Relaxed point defects in CaSc4O6 (Cmcm)

Each is one defect in a periodic cell, named by the atoms that it adds and removes. Nearby atoms may have rearranged, and its site needn't be the most stable one. Unless it was free, the lattice is the bulk crystal's, which may come from another functional.

One O vacancy (Ca10O59Sc40), relaxed in r2SCAN:
109
Lattice="-7.7773 -5.1816 0 0 -10.3633 0 0 -20.7265 15.8353" pbc="T T T"
Sc -6.216 -14.114 0.662
Sc -4.652 -8.946 0.694
Sc -1.561 -8.933 0.662
Sc -3.125 -3.764 0.694
Sc 0 -3.8 0.726
O -1.541 -12.7 1.3
O -6.236 -7.519 1.3
O -4.629 -12.718 1.39
O -3.149 -7.537 1.39
Sc -3.101 -11.384 2.113
Sc -4.676 -6.203 2.113
Sc -6.19 -11.362 2.154
Sc 0 -11.389 2.157
Sc -1.587 -6.181 2.154
O -6.234 -15.156 2.489
O -3.131 -15.142 2.507
O -4.646 -9.96 2.507
O -1.543 -9.974 2.489
O 0 -4.776 2.536
O -4.657 -17.44 3.94
Ca -4.671 -13.946 3.916
O -3.12 -12.259 3.94
Ca -3.106 -8.764 3.916
Ca -6.226 -19.11 4.027
Ca -1.551 -13.928 4.027
O -6.239 -12.276 3.964
O 0 -12.25 3.952
Ca 0 -8.809 3.974
O -1.538 -7.094 3.964
O -4.664 -20.347 5.414
O -6.198 -15.154 5.408
O -3.113 -15.165 5.414
O 0 -15.169 5.42
O -1.579 -9.973 5.408
Sc -6.235 -21.753 5.778
Sc -4.66 -16.581 5.756
Sc -1.543 -16.571 5.778
Sc -3.117 -11.4 5.756
Sc 0 -11.417 5.86
O -6.174 -17.923 6.481
O -1.603 -12.741 6.481
O -3.112 -17.881 6.607
O 0 -17.9 6.614
O -4.665 -12.699 6.607
Sc -4.706 -19.31 7.229
Sc -1.562 -19.334 7.201
Sc -6.215 -14.153 7.201
Sc -3.071 -14.129 7.229
Sc 0 -14.078 7.276
O -6.22 -20.768 7.916
O -3.115 -20.727 7.915
O 0 -20.664 7.933
O -1.558 -15.587 7.916
O -4.663 -15.545 7.915
Sc -1.508 -22.185 8.576
Sc -4.651 -22.135 8.63
Sc -6.269 -17.003 8.576
Sc -3.126 -16.953 8.63
Sc 0 -16.936 8.638
O -6.213 -23.572 9.214
O -1.564 -18.39 9.214
O -3.143 -23.567 9.27
O -4.634 -18.385 9.27
O 0 -13.165 9.399
Sc -6.228 -19.687 10.035
Sc -1.549 -14.506 10.035
Sc -4.673 -24.88 10.077
Sc -3.104 -19.699 10.077
Sc 0 -19.712 10.053
O -6.212 -26.288 10.415
O -4.657 -21.119 10.424
O -1.565 -21.106 10.415
O 0 -15.952 10.445
O -3.12 -15.937 10.424
Ca 0 -22.327 11.816
O -6.214 -29.189 11.894
Ca -4.669 -27.505 11.877
O -4.662 -24.007 11.872
O -1.564 -24.007 11.894
Ca -6.227 -22.327 11.929
Ca -3.108 -22.323 11.877
O -3.116 -18.825 11.872
O 0 -18.828 11.856
Ca -1.55 -17.145 11.929
O -6.218 -26.304 13.316
O -3.101 -26.29 13.339
O 0 -26.275 13.34
O -4.676 -21.108 13.339
O -1.559 -21.122 13.316
Sc -6.228 -30.072 13.693
Sc -3.112 -30.062 13.712
Sc -4.665 -24.881 13.712
Sc -1.549 -24.891 13.693
Sc 0 -19.675 13.729
O -1.584 -28.731 14.405
O -6.193 -23.549 14.405
O -4.675 -28.738 14.499
O -3.103 -23.556 14.499
O 0 -23.571 14.548
Sc -6.213 -27.298 15.12
Sc -1.564 -22.117 15.12
Sc -4.718 -32.517 15.169
Sc 0 -27.37 15.226
Sc -3.06 -27.335 15.169
O -3.121 -31.097 15.817
O -6.214 -31.023 15.82
O -4.657 -25.915 15.817
O -1.563 -25.841 15.82
O 0 -20.783 15.833
